Relaxed point defects in Y5AgCuBi (Fmmm)

Each is one defect in a periodic cell, named by the atoms that it adds and removes. Nearby atoms may have rearranged, and its site needn't be the most stable one. Unless it was free, the lattice is the bulk crystal's, which may come from another functional.

One Bi vacancy (Ag8Bi7Cu8Y40), relaxed in PBEsol:
63
Lattice="0 11.6097 0 -11.0031 -5.8048 6.4424 -22.0062 0 25.7696" pbc="T T T"
Y -1.846 -0.01 1.822
Bi -2.793 2.902 3.221
Bi -2.8 8.707 3.221
Y -5.515 4.129 4.622
Y -5.538 7.512 4.645
Y -7.328 -0.027 4.658
Y -8.252 2.902 6.445
Ag -10.987 -4.223 6.543
Cu -9.596 -0.02 6.504
Ag -11.008 4.228 6.452
Cu -6.909 5.825 6.504
Y -8.252 8.707 6.568
Y -11.013 -1.683 8.327
Y -7.306 0.054 8.266
Y -11.026 1.705 8.286
Y -9.199 5.751 8.266
Bi -8.252 2.902 9.664
Y -11.026 4.1 11.041
Y -11.013 7.488 11
Y -12.849 0.01 11.063
Y -14.722 5.784 11.091
Ag -10.987 10.028 12.784
Ag -16.5 -4.228 12.895
Cu -15.103 0.017 12.914
Ag -11.008 1.576 12.875
Y -13.766 2.89 12.908
Cu -12.405 5.822 12.855
Y -13.741 8.695 12.862
Ag -16.521 4.223 12.985
Y -16.482 -1.705 14.728
Y -12.786 -0.021 14.678
Y -14.659 5.815 14.707
Y -16.494 1.683 14.77
Y -16.494 4.122 17.442
Y -18.309 -0.054 17.504
Y -20.202 5.858 17.504
Y -16.482 7.51 17.484
Ag -16.521 1.582 19.227
Y -19.255 2.902 19.202
Y -19.255 -2.902 19.324
Cu -20.599 0.02 19.265
Cu -17.912 5.785 19.265
Ag -16.5 10.033 19.317
Y -21.993 -1.676 21.148
Y -18.331 0.027 21.111
Y -21.97 1.707 21.124
Y -20.18 5.778 21.111
Bi -24.715 -2.902 22.548
Bi -24.708 2.902 22.548
Bi -19.255 2.902 22.548
Bi -19.255 8.707 22.548
Y -25.662 5.795 23.948
Y -21.993 7.481 23.949
Y -23.789 0.021 23.976
Y -21.97 4.098 23.973
Y -24.77 -2.89 25.747
Cu -26.106 -0.017 25.74
Y -24.744 2.915 25.792
Cu -23.408 5.787 25.799
Y -27.544 -1.707 27.567
Y -27.521 1.676 27.59
Y -25.725 5.826 27.563
Y -31.183 5.832 30.428
